Relaxed point defects in LaO (Fm-3m)

Each is one defect in a periodic cell, named by the atoms that it adds and removes. Nearby atoms may have rearranged, and its site needn't be the most stable one. Unless it was free, the lattice is the bulk crystal's, which may come from another functional.

One interstitial He atom (HeLa27O27), relaxed in r2SCAN with the lattice free:
55
Lattice="7.7377 -7.7377 0 0.0001 -7.7377 7.7377 -7.7377 0.0001 -7.7377" pbc="T T T"
La -0.074 -7.665 -7.658
La -2.579 -5.16 -7.709
La -5.083 -2.655 -7.658
La -2.579 -7.717 -5.153
La -5.135 -5.16 -5.153
O -2.579 -5.16 -5.152
La -0.022 -5.16 -5.153
La -2.579 -2.604 -5.153
O 0.018 -7.757 -5.145
O -5.176 -2.563 -5.145
O 0.014 -10.306 -2.561
O -2.571 -7.757 -2.556
O 2.567 -7.752 -2.561
La -5.084 -7.665 -2.648
La -0.006 -7.732 -2.581
O -5.175 -5.152 -2.556
La -2.579 -5.16 -2.596
O 0.018 -5.168 -2.556
La -0.074 -2.655 -2.648
La -5.151 -2.588 -2.581
O -2.587 -2.563 -2.556
O 0.018 -12.89 -0.012
La 2.596 -12.893 0.021
O -2.571 -10.301 -0.012
La -0.006 -10.326 0.013
O 2.567 -10.306 -0.007
La 5.154 -10.334 0.021
O 0.013 -7.752 -0.007
O 5.151 -7.757 -0.012
O -5.142 -7.723 0.022
La -2.574 -7.724 0.021
La 2.587 -7.732 0.013
O -2.579 -5.16 -0.008
La -0.015 -5.165 0.021
O 2.562 -5.168 -0.012
O -0.015 -2.597 0.022
La 2.595 -15.462 2.59
O 2.566 -12.898 2.585
La 5.159 -12.898 2.585
O 0.018 -10.301 2.577
La 2.596 -10.334 2.58
O 5.159 -10.305 2.585
La 7.723 -10.334 2.59
O -2.579 -7.753 2.585
O 2.562 -7.757 2.577
La -0.015 -7.724 2.58
O 0.014 -5.16 2.585
La 5.155 -15.462 5.149
La 2.596 -12.903 5.149
La 7.723 -12.893 5.149
O 2.596 -10.335 5.148
La 5.164 -10.334 5.149
O -0.016 -7.723 5.148
O 5.159 -12.898 5.178
He 1.29 -9.029 6.454
